Relaxed point defects in GaAs (F-43m)

Each is one defect in a periodic cell, named by the atoms that it adds and removes. Nearby atoms may have rearranged, and its site needn't be the most stable one. Unless it was free, the lattice is the bulk crystal's, which may come from another functional.

One interstitial H atom (As27Ga27H, charge +1), loosely relaxed in r2SCAN:
55
Lattice="-8.4997 0 8.4997 0 8.4997 8.4997 -8.4997 8.4997 0" pbc="T T T"
Ga -2.848 2.836 0.023
Ga -5.653 5.632 0.023
Ga -2.839 0.024 2.827
Ga -5.663 2.828 2.838
Ga -2.84 5.66 2.846
Ga -0.053 2.921 2.917
Ga -5.626 8.435 2.88
As -4.255 4.243 4.256
As -7.094 7.069 4.259
As -9.92 9.916 4.26
Ga -5.654 0.022 5.645
Ga -8.481 2.833 5.647
Ga -2.869 8.485 5.633
Ga -2.84 2.832 5.673
Ga -11.321 5.673 5.666
Ga -5.67 5.655 5.67
Ga -0.011 5.654 5.656
Ga -8.497 8.502 5.67
Ga -5.666 11.329 5.68
As -7.094 4.249 7.088
As -9.913 7.087 7.085
As -4.258 7.079 7.082
As -12.75 9.913 7.092
As -7.082 9.914 7.083
As -9.916 12.745 7.085
Ga -0.278 8.203 8.185
Ga -5.601 2.908 8.474
Ga -8.498 5.676 8.503
Ga -2.846 5.653 8.49
Ga -11.328 8.499 8.501
Ga -5.671 8.495 8.496
Ga -8.503 11.323 8.495
H -16.328 9.405 9.204
As -9.922 4.261 9.915
As -12.742 7.073 9.912
As -7.082 7.084 9.917
As -9.917 9.913 9.915
As -4.258 9.914 9.913
As -7.081 12.729 9.914
As -12.726 12.775 9.931
As -9.94 15.546 9.936
As -15.403 10.133 10.133
Ga -5.658 5.69 11.334
Ga -8.503 8.496 11.325
Ga -11.32 11.332 11.329
Ga -8.477 14.14 11.33
As -9.917 7.082 12.747
As -12.755 9.929 12.744
As -7.085 9.91 12.74
As -9.913 12.749 12.75
As -15.559 12.776 12.774
As -12.732 15.592 12.751
As -9.969 9.946 15.531
As -15.529 15.537 15.547
As -12.737 12.748 15.577

One interstitial H atom (As27Ga27H, charge -1), relaxed in r2SCAN:
55
Lattice="-8.4997 0 8.4997 0 8.4997 8.4997 -8.4997 8.4997 0" pbc="T T T"
Ga -8.127 8.132 0.382
H -7.204 7.195 1.394
As -4.282 4.277 4.216
As -7.112 7.11 4.231
As -9.943 9.935 4.22
Ga -2.863 2.857 5.637
Ga -5.702 5.696 5.638
Ga -8.525 8.517 5.647
As -7.116 4.268 7.045
As -4.274 7.111 7.045
As -9.943 7.096 7.06
As -12.781 9.945 7.063
As -7.104 9.937 7.059
As -9.951 12.777 7.063
Ga -5.68 2.9 8.476
Ga -8.522 5.677 8.481
Ga -2.902 5.68 8.476
Ga -11.354 8.52 8.476
Ga -5.684 8.517 8.48
Ga -8.529 11.347 8.475
As -9.948 4.257 9.885
As -12.772 7.106 9.882
As -7.108 7.103 9.899
As -9.944 9.937 9.899
As -4.264 9.945 9.883
As -15.54 10.034 9.941
As -12.768 12.767 9.914
As -7.112 12.764 9.878
As -10.034 15.544 9.936
Ga -8.52 2.877 11.318
Ga -11.357 5.693 11.293
Ga -5.694 5.687 11.323
Ga -14.187 8.524 11.309
Ga -8.524 8.519 11.321
Ga -2.885 8.515 11.316
Ga -11.35 11.347 11.35
Ga -5.699 11.354 11.292
Ga -8.524 14.189 11.301
As -9.954 7.106 12.731
As -7.111 9.95 12.729
As -15.597 12.76 12.749
As -12.766 15.591 12.745
As -12.729 9.903 12.762
As -9.906 12.73 12.756
Ga -8.532 5.683 14.122
Ga -5.685 8.527 14.118
Ga -14.151 11.34 14.146
Ga -11.344 14.146 14.142
Ga -11.276 8.565 14.224
Ga -8.57 11.274 14.218
As -15.56 15.559 15.48
As -12.731 12.728 15.578
As -9.758 9.755 15.719
Ga -11.27 11.264 16.915
Ga -14.177 14.17 16.95
